Relaxed point defects in CaPd5As2 (Immm)

Each is one defect in a periodic cell, named by the atoms that it adds and removes. Nearby atoms may have rearranged, and its site needn't be the most stable one. Unless it was free, the lattice is the bulk crystal's, which may come from another functional.

One interstitial C atom (As12CCa6Pd30), relaxed in r2SCAN with the lattice free:
49
Lattice="0 -7.258 9.5903 6.1113 3.6199 -14.3923 0 -7.2399 28.7847" pbc="T T T"
As 6.013 -0.005 -7.335
Pd 4.079 1.409 -6.259
Pd 4.079 -1.418 -3.351
As 2.04 -0.047 -2.401
As 6.013 -0.004 -2.275
Pd 6.11 -2.25 -1.429
Pd 4.061 -3.634 -0.01
Ca 4.039 -0.087 0.028
Pd 6.11 -5.017 1.409
Pd 2.04 -2.249 1.434
As 4.093 -3.625 2.412
Pd 0.001 -1.4 3.342
Pd 4.079 -1.4 3.342
Ca 2.04 -3.648 4.785
Pd 4.082 -5.876 6.224
As 4.179 -3.625 7.057
Pd 2.04 -5.02 8.097
Pd 6.11 -5.011 8.148
Pd 2.04 -2.245 8.071
Pd 0.006 -3.624 9.587
C 2.04 -3.624 9.587
Pd 4.074 -3.624 9.587
Pd 2.04 -5.004 11.103
As 2.04 -7.301 11.985
As 6.099 -7.262 11.96
As 4.179 -3.624 12.117
Pd 4.081 -5.87 12.963
Pd 2.04 -7.253 14.382
Pd 4.081 -8.637 15.801
Pd 0.001 -5.849 15.833
Pd 4.079 -5.849 15.833
As 2.04 -7.206 16.78
As 6.099 -7.245 16.805
Pd 2.04 -5 17.74
Ca 0.041 -7.162 19.147
Ca 4.039 -7.162 19.147
Pd 6.11 -9.496 20.616
Pd 2.04 -9.487 20.668
As 2.04 -7.202 21.575
Pd 4.082 -8.631 22.541
Pd 0.001 -5.831 22.526
Ca 2.04 -10.859 23.98
Pd 2.04 -7.244 23.98
Pd 0.001 -8.658 25.434
As 4.093 -10.882 26.352
Pd 2.04 -9.485 27.345
Pd 0.019 -10.873 28.775
Ca 0.041 -7.327 28.812
Pd 2.04 -12.262 30.204

One Ca vacancy (As16Ca7Pd40), relaxed in r2SCAN:
63
Lattice="-8.1058 7.2188 0 0 -7.2188 -9.5627 -16.2116 -14.4376 -19.1255" pbc="T T T"
As -16.212 -18.045 -26.276
Pd -20.271 -13.049 -25.343
Ca -14.183 -18.047 -23.907
Pd -18.244 -14.438 -23.885
Pd -16.212 -15.829 -22.467
Pd -20.258 -13.049 -22.471
Pd -16.212 -13.046 -22.467
As -18.176 -14.438 -21.452
As -14.248 -14.438 -21.452
As -20.264 -10.828 -21.537
Pd -18.247 -12.196 -20.582
Pd -14.177 -12.196 -20.582
Pd -22.282 -9.46 -20.582
Pd -18.243 -9.416 -20.554
Ca -12.197 -14.438 -19.125
Pd -16.212 -10.787 -19.125
Pd -14.177 -12.196 -17.669
Pd -10.137 -12.24 -17.697
Pd -18.243 -9.416 -17.697
Pd -14.18 -9.416 -17.697
As -12.159 -10.828 -16.714
As -8.106 -10.83 -16.713
As -18.247 -7.219 -16.746
As -14.177 -7.219 -16.746
Pd -16.212 -8.613 -15.77
Pd -12.152 -8.608 -15.78
Pd -16.212 -5.824 -15.77
Pd -12.152 -5.83 -15.78
Pd -10.138 -7.219 -14.366
Ca -10.134 -10.828 -14.344
Ca -6.077 -10.828 -14.344
Pd -14.179 -7.219 -14.322
Pd -12.165 -8.608 -12.908
Pd -8.106 -8.613 -12.918
Pd -12.165 -5.83 -12.908
Pd -8.106 -5.824 -12.918
As -16.212 -3.608 -11.975
As -12.159 -3.609 -11.974
As -10.141 -7.219 -11.942
As -6.071 -7.219 -11.942
Pd -10.137 -5.021 -10.992
Pd -6.074 -5.021 -10.992
Pd -14.18 -2.198 -10.992
Pd -10.141 -2.242 -11.019
Ca -8.106 -7.219 -9.563
Ca -4.014 -7.219 -9.563
Pd -8.106 -3.65 -9.563
Pd -12.159 -3.609 -9.563
Pd -6.074 -5.021 -8.134
Pd -2.035 -4.977 -8.106
Pd -10.141 -2.242 -8.106
Pd -6.071 -2.242 -8.106
As -4.053 -3.609 -7.151
As -10.07 0 -7.236
As -6.142 0 -7.236
Pd -8.106 -1.392 -6.221
Pd -4.059 -1.389 -6.217
Pd -8.106 1.392 -6.221
Ca -2.028 -3.609 -4.781
Pd -6.074 0 -4.803
Pd -4.046 -1.389 -3.346
As -8.106 3.608 -2.412
Pd -4.053 3.609 0
